Relaxed surfaces of MnGaSi (P4/nmm)

Miller indices refer to the conventional cell with roughly a = 3.8 Å, c = 5.8 Å. A slab's termination, or an adsorbate's site, needn't be the most stable one. Unless it was free, the lattice is the bulk crystal's, which may come from another functional.

A (111) slab (10 Ga, 10 Mn and 10 Si atoms, net moment 22.1 μB), relaxed in r2SCAN:
30
Lattice="5.4044 0 0 2.7022 6.3732 0 0 0 25.1923" pbc="T T F"
Si 2.702 5.976 7.266
Ga 5.404 6.172 7.338
Ga 5.404 1.983 7.837
Mn 4.049 4.098 7.809
Mn 6.76 4.098 7.809
Si 2.702 2.132 8.114
Si 5.404 4.88 9.682
Ga 2.702 5.134 9.754
Mn 1.362 2.917 10.172
Mn 4.043 2.917 10.172
Ga 2.702 0.762 10.533
Si 5.404 0.981 10.66
Si 2.702 3.761 12.062
Ga 5.404 3.964 12.173
Mn 1.355 1.79 12.596
Mn 4.05 1.79 12.596
Ga 2.702 5.99 13.019
Si 5.404 6.193 13.131
Si 5.404 2.6 14.532
Ga 2.702 2.818 14.659
Mn 1.362 0.664 15.02
Mn 4.043 0.664 15.02
Ga 5.404 4.82 15.439
Si 2.702 5.074 15.51
Si 2.702 1.449 17.079
Ga 5.404 1.598 17.355
Mn 4.057 5.856 17.384
Mn 6.751 5.856 17.384
Ga 2.702 3.782 17.854
Si 5.404 3.978 17.927

A (001) slab (4 Ga, 4 Mn and 4 Si atoms, net moment 12.7 μB), relaxed in r2SCAN:
12
Lattice="3.8215 0 0 0 3.8215 0 0 0 23.6418" pbc="T T F"
Ga 0.955 0.955 6.97
Si 2.866 2.866 7.162
Mn 2.866 0.955 8.876
Mn 0.955 2.866 8.876
Si 0.955 0.955 10.489
Ga 2.866 2.866 10.72
Ga 0.955 0.955 12.922
Si 2.866 2.866 13.153
Mn 2.866 0.955 14.766
Mn 0.955 2.866 14.766
Si 0.955 0.955 16.48
Ga 2.866 2.866 16.672

A (100) slab (6 Ga, 6 Mn and 6 Si atoms, net moment 15.6 μB), relaxed in r2SCAN:
18
Lattice="3.8215 0 0 0 5.772 0 0 0 23.8337" pbc="T T F"
Si 0.955 1.473 7.039
Ga 0.955 3.985 7.056
Mn 2.866 5.754 7.084
Ga 2.866 1.795 8.95
Si 2.866 4.201 9.003
Mn 0.955 5.768 9.153
Mn 2.866 0.002 10.979
Si 0.955 1.565 10.965
Ga 0.955 3.975 10.964
Ga 2.866 1.797 12.87
Si 2.866 4.206 12.868
Mn 0.955 5.77 12.855
Mn 2.866 0.004 14.68
Si 0.955 1.571 14.831
Ga 0.955 3.977 14.884
Mn 0.955 0.018 16.75
Ga 2.866 1.787 16.777
Si 2.866 4.299 16.795

A (110) slab (16 Ga, 16 Mn and 16 Si atoms, net moment 46.6 μB), relaxed in r2SCAN:
48
Lattice="5.4044 0 0 0 11.5439 0 0 0 25.0888" pbc="T T F"
Mn 1.351 0 7.007
Mn 4.053 0 7.007
Ga 2.702 1.776 8.337
Ga 0 9.768 8.337
Si 0 1.56 8.367
Si 2.702 9.984 8.367
Si 2.702 4.182 8.546
Si 0 7.362 8.546
Ga 0 3.986 8.558
Ga 2.702 7.558 8.558
Mn 1.351 0 9.846
Mn 4.053 0 9.846
Mn 1.351 5.772 9.756
Mn 4.053 5.772 9.756
Si 2.702 1.603 11.131
Ga 0 1.846 11.112
Ga 2.702 9.698 11.112
Si 0 9.941 11.131
Ga 2.702 4.02 11.182
Si 0 4.276 11.245
Si 2.702 7.268 11.245
Ga 0 7.524 11.182
Mn 1.351 0 12.45
Mn 4.053 0 12.45
Mn 1.351 5.772 12.639
Mn 4.053 5.772 12.639
Si 0 1.496 13.843
Si 2.702 10.048 13.843
Ga 2.702 1.752 13.907
Ga 0 9.792 13.907
Ga 0 3.926 13.977
Si 2.702 4.169 13.957
Si 0 7.375 13.957
Ga 2.702 7.618 13.977
Mn 1.351 5.772 15.243
Mn 4.053 5.772 15.243
Mn 1.351 0 15.333
Mn 4.053 0 15.333
Si 2.702 1.59 16.543
Ga 0 1.786 16.531
Ga 2.702 9.758 16.531
Si 0 9.954 16.543
Si 0 4.212 16.721
Si 2.702 7.332 16.721
Ga 2.702 3.996 16.752
Ga 0 7.548 16.752
Mn 1.351 5.772 18.081
Mn 4.053 5.772 18.081
